Relaxed structures from a DFT study of H at the coincidence interface of Ru(0001) with N-terminated WC-type TaN(0001)

They can include metastable forms and reference structures, such as a clean host or a free molecule. Learned potentials proposed many of the starting structures, and made any amorphous part.

A periodic cell (HN52Ru96Ta39), relaxed in r2SCAN with the first 42 atoms held:
188
Lattice="10.8172 0 0 -5.4086 9.368 0 -5.4086 3.1227 22.3276" pbc="T T T"
Ta 5.382 3.135 19.034
Ta -2.513 3.827 19.01
Ta 0.411 4.533 19.034
Ta 3.305 5.283 19.022
Ta -4.585 6.02 19.01
Ta -1.65 6.718 19.01
Ta 1.244 7.453 19.029
Ta -6.669 8.159 19.029
Ta -3.723 8.896 19.034
Ta -0.824 9.621 19.022
Ta -8.732 10.321 19.029
Ta -5.82 11.028 19.022
Ta -2.916 11.767 19.061
N -2.916 5.522 20.111
N -0.888 3.342 20.158
N -5.817 4.856 20.158
N -0.02 6.228 20.165
N -4.975 7.676 20.165
N -2.042 8.367 20.158
N -9.161 12.029 20.165
N 2.049 4.13 20.273
N 2.893 6.957 20.268
N 0.831 9.142 20.268
N -7.063 9.834 20.268
N -4.194 10.517 20.273
N -1.194 11.285 20.273
Ru 2.553 5.537 21.945
Ru -0.228 10.146 21.945
Ru -5.663 10.25 21.945
Ru 3.923 3.107 22.012
Ru 1.165 3.283 22.012
Ru -6.988 7.843 22.005
Ru 1.131 7.888 22.005
Ru -8.298 10.202 22.005
Ru -3.017 10.175 22.012
Ru -4.207 3.129 22.051
Ru -1.509 3.239 22.06
Ru -5.596 5.445 22.06
Ru -2.916 5.522 22.095
Ru -0.198 5.599 22.051
Ru -4.342 7.836 22.051
Ru -1.642 7.881 22.06
Ru -2.916 5.522 1.735
Ru -0.22 0.83 1.789
Ru 2.486 0.838 1.801
Ru 5.209 0.834 1.79
Ru 7.916 0.832 1.753
Ru -1.56 3.182 1.753
Ru 1.145 3.186 1.801
Ru 3.849 3.174 1.801
Ru 6.573 3.17 1.759
Ru -0.214 5.547 1.76
Ru 2.49 5.533 1.789
Ru 5.198 5.518 1.752
Ru -4.288 7.849 1.759
Ru -1.566 7.866 1.752
Ru 1.139 7.878 1.753
Ru 3.834 7.855 1.752
Ru -0.203 2.396 3.904
Ru 2.493 2.398 3.929
Ru 5.198 2.399 3.907
Ru 7.912 2.393 3.885
Ru -1.559 4.742 3.866
Ru 1.141 4.74 3.907
Ru 3.839 4.735 3.905
Ru 6.55 4.736 3.866
Ru -2.919 7.086 3.867
Ru -0.211 7.094 3.885
Ru 2.486 7.085 3.909
Ru 5.188 7.077 3.885
Ru -4.266 9.425 3.907
Ru -1.565 9.433 3.904
Ru 1.147 9.431 3.908
Ru 3.849 9.417 3.909
Ru -1.562 3.183 6.037
Ru 6.56 3.181 6.039
Ru -2.915 5.523 6.017
Ru -0.215 5.529 6.039
Ru 5.2 5.521 6.037
Ru -4.271 7.856 6.039
Ru -1.565 7.864 6.037
Ru 1.14 7.867 6.046
Ru 3.844 7.862 6.046
Ru 2.496 10.206 6.046
Ru 1.139 3.188 6.067
Ru 3.853 3.179 6.066
Ru 2.492 5.529 6.058
Ru -5.624 10.202 6.058
Ru -2.919 10.2 6.066
Ru -0.205 10.205 6.058
Ru -1.564 4.743 8.14
Ru 6.553 4.742 8.14
Ru -2.915 7.081 8.14
Ru -0.211 2.388 8.186
Ru 2.494 2.399 8.193
Ru 5.207 2.387 8.19
Ru 7.905 2.395 8.159
Ru 3.837 4.749 8.186
Ru 1.148 4.755 8.192
Ru -0.209 7.086 8.159
Ru 2.491 7.065 8.188
Ru 5.195 7.083 8.16
Ru -4.282 9.424 8.192
Ru -1.552 9.429 8.186
Ru 1.127 9.436 8.189
Ru 3.863 9.432 8.188
H 2.492 8.643 9.475
Ru 3.881 3.115 10.22
Ru 6.626 3.149 10.215
Ru -1.487 3.235 10.222
Ru 1.184 3.242 10.224
Ru 5.209 5.428 10.223
Ru -2.915 5.522 10.188
Ru -0.222 5.602 10.216
Ru -4.328 7.814 10.218
Ru -1.648 7.902 10.222
Ru -2.987 10.211 10.222
Ru 2.526 5.455 10.348
Ru 3.896 7.781 10.335
Ru 1.043 7.862 10.336
Ru -0.286 10.213 10.345
Ru -5.577 10.266 10.346
Ru 2.543 10.291 10.334
N 4.192 1.924 12.019
N 2.056 4.107 12.02
N 2.914 6.946 11.994
N 0.814 9.13 11.993
N -7.063 9.856 11.994
N -4.175 10.534 12.02
N 7.034 2.667 12.111
N -0.886 3.35 12.126
N 5.007 4.851 12.126
N -0.008 6.198 12.111
N -4.953 7.699 12.112
N -2.047 8.363 12.126
N -2.915 5.521 12.163
Ta 2.493 2.399 13.223
Ta 1.252 7.449 13.245
Ta -6.668 8.167 13.245
Ta 2.079 10.317 13.245
Ta 5.383 3.126 13.264
Ta -2.514 3.826 13.263
Ta 0.418 4.538 13.264
Ta 3.31 5.282 13.256
Ta -4.584 6.022 13.263
Ta -1.648 6.715 13.264
Ta -3.731 8.9 13.263
Ta -0.828 9.618 13.255
Ta -5.821 11.033 13.256
N -3.755 2.634 14.74
N -0.836 3.342 14.746
N 2.072 4.072 14.73
N 4.974 4.81 14.746
N 0.005 6.239 14.74
N 2.904 6.965 14.716
N -4.998 7.692 14.74
N -2.068 8.413 14.746
N 0.833 9.129 14.716
N -7.075 9.839 14.716
N -4.155 10.566 14.729
N -1.257 11.294 14.73
N -2.916 5.522 14.757
Ta 2.493 2.399 16.143
Ta 5.398 3.122 16.143
Ta -2.501 3.835 16.139
Ta 0.414 4.553 16.143
Ta 3.319 5.281 16.14
Ta -4.584 6.006 16.139
Ta -1.662 6.724 16.139
Ta 1.245 7.444 16.138
Ta -6.662 8.164 16.138
Ta -3.742 8.889 16.143
Ta -0.833 9.611 16.14
Ta 2.077 10.325 16.138
Ta -5.825 11.041 16.14
N -3.752 2.634 17.539
N -0.833 3.341 17.537
N 4.971 4.808 17.537
N -2.916 5.522 17.521
N 0.002 6.242 17.539
N -4.999 7.689 17.539
N -2.069 8.416 17.537
N 2.07 4.07 17.561
N 2.899 6.964 17.557
N 0.834 9.133 17.557
N -7.073 9.836 17.557
N -4.152 10.565 17.561
N -1.257 11.297 17.56

A periodic cell (HN52Ru96Ta39), relaxed in r2SCAN with the first 42 atoms held:
188
Lattice="10.8172 0 0 -5.4086 9.368 0 -5.4086 3.1227 22.3276" pbc="T T T"
Ta 5.382 3.135 19.034
Ta -2.513 3.827 19.01
Ta 0.411 4.533 19.034
Ta 3.305 5.283 19.022
Ta -4.585 6.02 19.01
Ta -1.65 6.718 19.01
Ta 1.244 7.453 19.029
Ta -6.669 8.159 19.029
Ta -3.723 8.896 19.034
Ta -0.824 9.621 19.022
Ta -8.732 10.321 19.029
Ta -5.82 11.028 19.022
Ta -2.916 11.767 19.061
N -2.916 5.522 20.111
N -0.888 3.342 20.158
N -5.817 4.856 20.158
N -0.02 6.228 20.165
N -4.975 7.676 20.165
N -2.042 8.367 20.158
N -9.161 12.029 20.165
N 2.049 4.13 20.273
N 2.893 6.957 20.268
N 0.831 9.142 20.268
N -7.063 9.834 20.268
N -4.194 10.517 20.273
N -1.194 11.285 20.273
Ru 2.553 5.537 21.945
Ru -0.228 10.146 21.945
Ru -5.663 10.25 21.945
Ru 3.923 3.107 22.012
Ru 1.165 3.283 22.012
Ru -6.988 7.843 22.005
Ru 1.131 7.888 22.005
Ru -8.298 10.202 22.005
Ru -3.017 10.175 22.012
Ru -4.207 3.129 22.051
Ru -1.509 3.239 22.06
Ru -5.596 5.445 22.06
Ru -2.916 5.522 22.095
Ru -0.198 5.599 22.051
Ru -4.342 7.836 22.051
Ru -1.642 7.881 22.06
Ru -2.914 5.523 1.735
Ru -0.218 0.831 1.789
Ru 2.487 0.839 1.801
Ru 5.209 0.835 1.79
Ru 7.917 0.834 1.751
Ru -1.559 3.183 1.752
Ru 1.146 3.188 1.8
Ru 3.85 3.175 1.8
Ru 6.575 3.172 1.759
Ru -0.213 5.548 1.759
Ru 2.492 5.535 1.789
Ru 5.199 5.52 1.753
Ru -4.287 7.85 1.76
Ru -1.565 7.868 1.753
Ru 1.141 7.88 1.752
Ru 3.835 7.857 1.753
Ru -0.2 2.399 3.902
Ru 2.496 2.401 3.931
Ru 5.201 2.401 3.906
Ru 7.915 2.397 3.884
Ru -1.556 4.745 3.866
Ru 1.144 4.743 3.905
Ru 3.842 4.738 3.905
Ru 6.552 4.739 3.868
Ru -2.916 7.088 3.868
Ru -0.209 7.096 3.886
Ru 2.488 7.088 3.909
Ru 5.191 7.08 3.888
Ru -4.264 9.428 3.907
Ru -1.562 9.436 3.904
Ru 1.149 9.435 3.908
Ru 3.852 9.421 3.907
Ru -1.556 3.187 6.037
Ru 6.564 3.184 6.039
Ru -2.91 5.526 6.019
Ru -0.211 5.534 6.038
Ru 5.208 5.525 6.04
Ru -4.266 7.861 6.039
Ru -1.561 7.868 6.04
Ru 1.145 7.875 6.043
Ru 3.846 7.874 6.043
Ru 2.501 10.208 6.044
Ru 1.144 3.192 6.064
Ru 3.858 3.182 6.061
Ru 2.495 5.533 6.059
Ru -5.622 10.207 6.057
Ru -2.916 10.206 6.067
Ru -0.199 10.209 6.062
Ru -1.553 4.75 8.139
Ru 6.569 4.742 8.14
Ru -2.911 7.085 8.141
Ru -0.203 2.396 8.185
Ru 2.503 2.408 8.196
Ru 5.211 2.395 8.192
Ru 7.912 2.396 8.157
Ru 3.851 4.727 8.176
Ru 1.149 4.758 8.185
Ru -0.198 7.097 8.159
Ru 2.473 7.109 8.184
Ru 5.216 7.108 8.158
Ru -4.276 9.427 8.194
Ru -1.551 9.434 8.185
Ru 1.153 9.429 8.201
Ru 3.851 9.436 8.195
H 3.8 6.342 9.362
Ru 3.891 3.096 10.236
Ru 6.639 3.143 10.218
Ru -1.478 3.243 10.224
Ru 1.191 3.254 10.22
Ru -2.903 5.522 10.186
Ru -0.207 5.616 10.217
Ru -4.307 7.83 10.235
Ru -1.643 7.904 10.22
Ru -2.99 10.221 10.227
Ru 5.26 5.415 10.26
Ru 1.075 7.899 10.292
Ru -0.256 10.203 10.333
Ru -5.594 10.257 10.334
Ru 2.547 10.257 10.277
Ru 2.502 5.46 10.384
Ru 3.865 7.873 10.354
N 4.185 1.924 12.02
N 2.049 4.106 12.028
N 2.895 6.948 11.997
N 0.809 9.126 11.988
N -7.068 9.83 11.973
N -4.177 10.531 12.02
N 7.025 2.666 12.116
N -0.888 3.347 12.128
N 5.002 4.83 12.136
N -0.015 6.186 12.119
N -4.963 7.69 12.113
N -2.048 8.358 12.125
N -2.916 5.516 12.162
Ta 2.487 2.394 13.226
Ta 1.243 7.445 13.242
Ta -6.673 8.157 13.248
Ta 2.075 10.312 13.236
Ta -5.828 11.024 13.25
Ta 5.378 3.12 13.272
Ta -2.52 3.819 13.263
Ta 0.411 4.532 13.271
Ta 3.308 5.28 13.262
Ta -4.588 6.016 13.266
Ta -1.654 6.711 13.265
Ta -3.735 8.894 13.258
Ta -0.83 9.614 13.253
N -3.757 2.629 14.741
N -0.839 3.337 14.747
N 2.069 4.068 14.732
N 0.001 6.236 14.742
N 2.899 6.962 14.719
N -5.002 7.688 14.741
N -2.072 8.41 14.745
N 0.83 9.126 14.713
N -7.079 9.835 14.711
N -4.16 10.561 14.727
N -1.262 11.29 14.731
N 4.969 4.806 14.751
N -2.92 5.519 14.757
Ta 2.49 2.396 16.144
Ta 5.396 3.119 16.145
Ta -2.504 3.832 16.139
Ta 0.411 4.551 16.145
Ta 3.316 5.279 16.143
Ta -4.587 6.003 16.141
Ta -1.665 6.722 16.14
Ta 1.242 7.442 16.137
Ta -6.664 8.162 16.139
Ta -3.745 8.886 16.142
Ta -0.835 9.608 16.139
Ta 2.075 10.322 16.135
Ta -5.828 11.038 16.138
N -3.752 2.632 17.539
N -0.835 3.339 17.536
N 4.97 4.806 17.538
N -2.917 5.52 17.521
N 0.001 6.241 17.54
N -5 7.687 17.539
N -2.071 8.414 17.536
N 2.069 4.068 17.562
N 2.897 6.963 17.557
N 0.833 9.131 17.556
N -7.074 9.835 17.556
N -4.154 10.563 17.56
N -1.259 11.295 17.561

A periodic cell (HN52Ru96Ta39), relaxed in r2SCAN with the first 42 atoms held:
188
Lattice="10.8172 0 0 -5.4086 9.368 0 -5.4086 3.1227 22.3276" pbc="T T T"
Ta 5.382 3.135 19.034
Ta -2.513 3.827 19.01
Ta 0.411 4.533 19.034
Ta 3.305 5.283 19.022
Ta -4.585 6.02 19.01
Ta -1.65 6.718 19.01
Ta 1.244 7.453 19.029
Ta -6.669 8.159 19.029
Ta -3.723 8.896 19.034
Ta -0.824 9.621 19.022
Ta -8.732 10.321 19.029
Ta -5.82 11.028 19.022
Ta -2.916 11.767 19.061
N -2.916 5.522 20.111
N -0.888 3.342 20.158
N -5.817 4.856 20.158
N -0.02 6.228 20.165
N -4.975 7.676 20.165
N -2.042 8.367 20.158
N -9.161 12.029 20.165
N 2.049 4.13 20.273
N 2.893 6.957 20.268
N 0.831 9.142 20.268
N -7.063 9.834 20.268
N -4.194 10.517 20.273
N -1.194 11.285 20.273
Ru 2.553 5.537 21.945
Ru -0.228 10.146 21.945
Ru -5.663 10.25 21.945
Ru 3.923 3.107 22.012
Ru 1.165 3.283 22.012
Ru -6.988 7.843 22.005
Ru 1.131 7.888 22.005
Ru -8.298 10.202 22.005
Ru -3.017 10.175 22.012
Ru -4.207 3.129 22.051
Ru -1.509 3.239 22.06
Ru -5.596 5.445 22.06
Ru -2.916 5.522 22.095
Ru -0.198 5.599 22.051
Ru -4.342 7.836 22.051
Ru -1.642 7.881 22.06
Ru -2.915 5.524 1.735
Ru -0.22 0.832 1.79
Ru 2.487 0.839 1.8
Ru 5.209 0.836 1.79
Ru 7.916 0.834 1.752
Ru -1.56 3.184 1.752
Ru 1.145 3.188 1.8
Ru 3.85 3.175 1.801
Ru 6.574 3.172 1.76
Ru -0.214 5.549 1.759
Ru 2.491 5.535 1.789
Ru 5.198 5.52 1.753
Ru -4.288 7.85 1.759
Ru -1.566 7.867 1.752
Ru 1.139 7.879 1.751
Ru 3.834 7.856 1.752
Ru -0.202 2.4 3.902
Ru 2.495 2.402 3.93
Ru 5.199 2.402 3.906
Ru 7.913 2.397 3.887
Ru -1.558 4.746 3.865
Ru 1.142 4.743 3.904
Ru 3.841 4.738 3.905
Ru 6.55 4.739 3.869
Ru -2.918 7.089 3.867
Ru -0.21 7.097 3.885
Ru 2.486 7.088 3.907
Ru 5.189 7.079 3.887
Ru -4.265 9.428 3.906
Ru -1.563 9.436 3.903
Ru 1.147 9.434 3.905
Ru 3.85 9.42 3.909
Ru -1.56 3.189 6.037
Ru 6.562 3.185 6.043
Ru -2.913 5.527 6.018
Ru -0.212 5.535 6.038
Ru 5.201 5.527 6.039
Ru -4.267 7.86 6.038
Ru -1.562 7.868 6.037
Ru 1.144 7.874 6.045
Ru 3.84 7.864 6.043
Ru 2.494 10.21 6.039
Ru 1.141 3.195 6.062
Ru 3.855 3.185 6.067
Ru 2.493 5.535 6.059
Ru -5.622 10.212 6.054
Ru -2.916 10.207 6.061
Ru -0.201 10.208 6.061
Ru 6.554 4.749 8.143
Ru -1.562 4.752 8.139
Ru -2.911 7.083 8.137
Ru -0.209 2.406 8.181
Ru 2.496 2.407 8.193
Ru 5.21 2.393 8.189
Ru 7.91 2.393 8.164
Ru 1.149 4.76 8.191
Ru 3.842 4.757 8.189
Ru -0.202 7.098 8.16
Ru 2.484 7.085 8.194
Ru 5.197 7.074 8.157
Ru -4.253 9.444 8.178
Ru -1.554 9.435 8.187
Ru 1.151 9.434 8.203
Ru 3.82 9.446 8.174
H -5.72 8.715 9.373
Ru 3.885 3.117 10.221
Ru 6.63 3.146 10.22
Ru -1.486 3.251 10.22
Ru 1.186 3.251 10.224
Ru 5.215 5.424 10.233
Ru -2.912 5.526 10.188
Ru -0.217 5.617 10.221
Ru -1.649 7.903 10.218
Ru -2.965 10.233 10.227
Ru 2.524 5.483 10.346
Ru -4.297 7.812 10.263
Ru 3.811 7.779 10.317
Ru 1.085 7.895 10.283
Ru -0.267 10.204 10.339
Ru 2.541 10.257 10.298
Ru -5.582 10.318 10.394
N 4.19 1.922 12.017
N 2.053 4.103 12.017
N 2.907 6.936 12.001
N 0.819 9.13 11.981
N -7.064 9.847 11.986
N -4.187 10.53 12.024
N 7.027 2.67 12.116
N -0.889 3.353 12.129
N 5.007 4.845 12.13
N -0.012 6.187 12.119
N -4.952 7.684 12.127
N -2.05 8.354 12.126
N -2.915 5.518 12.164
Ta 2.493 2.393 13.223
Ta 1.247 7.445 13.239
Ta -6.668 8.162 13.244
Ta 2.078 10.315 13.239
Ta 5.38 3.123 13.266
Ta -2.516 3.821 13.265
Ta 0.417 4.531 13.266
Ta 3.308 5.276 13.258
Ta -4.583 6.014 13.272
Ta -1.649 6.71 13.267
Ta -3.73 8.896 13.266
Ta -0.829 9.612 13.25
Ta -5.825 11.03 13.26
N -3.756 2.63 14.741
N -0.837 3.338 14.749
N 2.072 4.067 14.73
N 4.972 4.806 14.749
N 0.005 6.237 14.742
N 2.901 6.962 14.715
N -4.999 7.688 14.744
N -2.07 8.41 14.746
N 0.832 9.126 14.711
N -7.077 9.835 14.715
N -4.156 10.563 14.73
N -1.259 11.289 14.728
N -2.916 5.518 14.759
Ta 2.492 2.396 16.144
Ta 5.397 3.119 16.144
Ta -2.502 3.832 16.14
Ta 0.413 4.551 16.144
Ta 3.318 5.279 16.141
Ta -4.585 6.003 16.142
Ta -1.663 6.722 16.14
Ta 1.244 7.442 16.136
Ta -6.663 8.162 16.138
Ta -3.743 8.886 16.145
Ta -0.834 9.608 16.138
Ta 2.076 10.322 16.136
Ta -5.826 11.038 16.142
N -3.752 2.632 17.539
N -0.833 3.34 17.537
N 4.97 4.806 17.537
N -2.916 5.52 17.522
N 0.003 6.241 17.539
N -5 7.687 17.54
N -2.069 8.415 17.536
N 2.07 4.069 17.561
N 2.898 6.963 17.556
N 0.834 9.131 17.555
N -7.074 9.835 17.556
N -4.153 10.564 17.561
N -1.258 11.295 17.56

A periodic cell (HN52Ru96Ta39), relaxed in r2SCAN with the first 42 atoms held:
188
Lattice="10.8172 0 0 -5.4086 9.368 0 -5.4086 3.1227 22.3276" pbc="T T T"
Ta 5.382 3.135 19.034
Ta -2.513 3.827 19.01
Ta 0.411 4.533 19.034
Ta 3.305 5.283 19.022
Ta -4.585 6.02 19.01
Ta -1.65 6.718 19.01
Ta 1.244 7.453 19.029
Ta -6.669 8.159 19.029
Ta -3.723 8.896 19.034
Ta -0.824 9.621 19.022
Ta -8.732 10.321 19.029
Ta -5.82 11.028 19.022
Ta -2.916 11.767 19.061
N -2.916 5.522 20.111
N -0.888 3.342 20.158
N -5.817 4.856 20.158
N -0.02 6.228 20.165
N -4.975 7.676 20.165
N -2.042 8.367 20.158
N -9.161 12.029 20.165
N 2.049 4.13 20.273
N 2.893 6.957 20.268
N 0.831 9.142 20.268
N -7.063 9.834 20.268
N -4.194 10.517 20.273
N -1.194 11.285 20.273
Ru 2.553 5.537 21.945
Ru -0.228 10.146 21.945
Ru -5.663 10.25 21.945
Ru 3.923 3.107 22.012
Ru 1.165 3.283 22.012
Ru -6.988 7.843 22.005
Ru 1.131 7.888 22.005
Ru -8.298 10.202 22.005
Ru -3.017 10.175 22.012
Ru -4.207 3.129 22.051
Ru -1.509 3.239 22.06
Ru -5.596 5.445 22.06
Ru -2.916 5.522 22.095
Ru -0.198 5.599 22.051
Ru -4.342 7.836 22.051
Ru -1.642 7.881 22.06
Ru -2.915 5.523 1.735
Ru -0.219 0.831 1.789
Ru 2.487 0.839 1.8
Ru 5.209 0.835 1.79
Ru 7.917 0.833 1.753
Ru -1.559 3.183 1.753
Ru 1.146 3.187 1.801
Ru 3.85 3.175 1.8
Ru 6.574 3.17 1.759
Ru -0.213 5.547 1.759
Ru 2.492 5.533 1.789
Ru 5.199 5.519 1.753
Ru -4.287 7.85 1.76
Ru -1.565 7.867 1.752
Ru 1.14 7.879 1.752
Ru 3.835 7.856 1.752
Ru -0.201 2.398 3.902
Ru 2.495 2.4 3.929
Ru 5.199 2.4 3.905
Ru 7.914 2.394 3.885
Ru -1.556 4.743 3.867
Ru 1.143 4.741 3.905
Ru 3.841 4.736 3.904
Ru 6.551 4.737 3.869
Ru -2.917 7.087 3.868
Ru -0.208 7.095 3.885
Ru 2.487 7.085 3.907
Ru 5.19 7.078 3.887
Ru -4.265 9.427 3.906
Ru -1.563 9.435 3.904
Ru 1.149 9.432 3.907
Ru 3.851 9.419 3.907
Ru -1.557 3.184 6.038
Ru 6.562 3.178 6.034
Ru -2.907 5.522 6.014
Ru -0.21 5.532 6.038
Ru 5.199 5.521 6.037
Ru -4.268 7.865 6.036
Ru -1.558 7.867 6.034
Ru 1.147 7.871 6.049
Ru 3.841 7.869 6.039
Ru 2.5 10.204 6.048
Ru 1.143 3.19 6.065
Ru 3.856 3.181 6.065
Ru 2.495 5.533 6.06
Ru -5.623 10.206 6.056
Ru -2.917 10.205 6.064
Ru -0.201 10.206 6.061
Ru -1.548 4.743 8.137
Ru 6.562 4.713 8.129
Ru -2.888 7.098 8.129
Ru -0.207 2.393 8.185
Ru 2.498 2.404 8.195
Ru 5.213 2.391 8.191
Ru 7.909 2.394 8.161
Ru 3.835 4.746 8.187
Ru 1.153 4.759 8.192
Ru -0.201 7.094 8.16
Ru 2.498 7.088 8.203
Ru 5.164 7.111 8.15
Ru -4.277 9.438 8.189
Ru -1.552 9.43 8.188
Ru 1.15 9.428 8.201
Ru 3.851 9.423 8.202
H -4.312 6.297 9.212
Ru 3.888 3.107 10.224
Ru 6.636 3.133 10.225
Ru -1.479 3.241 10.221
Ru 1.192 3.251 10.231
Ru -2.876 5.507 10.21
Ru -0.211 5.614 10.219
Ru -1.636 7.908 10.227
Ru -2.99 10.22 10.225
Ru 5.193 5.411 10.255
Ru 2.527 5.481 10.346
Ru 3.843 7.814 10.298
Ru -4.323 7.866 10.267
Ru 1.089 7.891 10.286
Ru -0.26 10.203 10.338
Ru 2.55 10.246 10.283
Ru -5.592 10.264 10.342
N 4.189 1.925 12.02
N 2.049 4.102 12.021
N 2.9 6.944 11.985
N 0.814 9.132 11.983
N -7.066 9.845 11.982
N -4.178 10.535 12.021
N 7.025 2.668 12.12
N -0.888 3.348 12.128
N 5.001 4.839 12.14
N -0.014 6.186 12.119
N -4.968 7.703 12.125
N -2.047 8.358 12.128
N -2.91 5.514 12.174
Ta 2.49 2.395 13.225
Ta 1.245 7.446 13.238
Ta -6.677 8.162 13.243
Ta 2.076 10.314 13.237
Ta 5.379 3.123 13.272
Ta -2.518 3.819 13.269
Ta 0.414 4.532 13.268
Ta 3.304 5.281 13.257
Ta -4.586 6.019 13.267
Ta -1.649 6.713 13.271
Ta -3.731 8.896 13.261
Ta -0.828 9.615 13.252
Ta -5.827 11.027 13.252
N -3.757 2.631 14.743
N -0.839 3.338 14.748
N 2.071 4.069 14.73
N 0.003 6.238 14.742
N 2.898 6.963 14.714
N -5.001 7.688 14.743
N -2.07 8.411 14.747
N 0.832 9.127 14.712
N -7.078 9.835 14.712
N -4.158 10.563 14.727
N -1.26 11.29 14.73
N 4.971 4.808 14.75
N -2.919 5.519 14.761
Ta 2.491 2.397 16.144
Ta 5.396 3.12 16.146
Ta -2.503 3.833 16.141
Ta 0.412 4.551 16.145
Ta 3.316 5.28 16.141
Ta -4.587 6.005 16.142
Ta -1.664 6.722 16.142
Ta 1.243 7.443 16.136
Ta -6.664 8.162 16.137
Ta -3.744 8.887 16.143
Ta -0.834 9.609 16.139
Ta 2.075 10.323 16.136
Ta -5.827 11.038 16.139
N -3.752 2.632 17.54
N -0.834 3.339 17.537
N 4.969 4.807 17.537
N -2.917 5.521 17.522
N 0.002 6.241 17.54
N -5.001 7.688 17.539
N -2.07 8.415 17.537
N 2.069 4.069 17.561
N 2.897 6.963 17.556
N 0.834 9.132 17.555
N -7.074 9.835 17.556
N -4.154 10.564 17.561
N -1.259 11.295 17.561
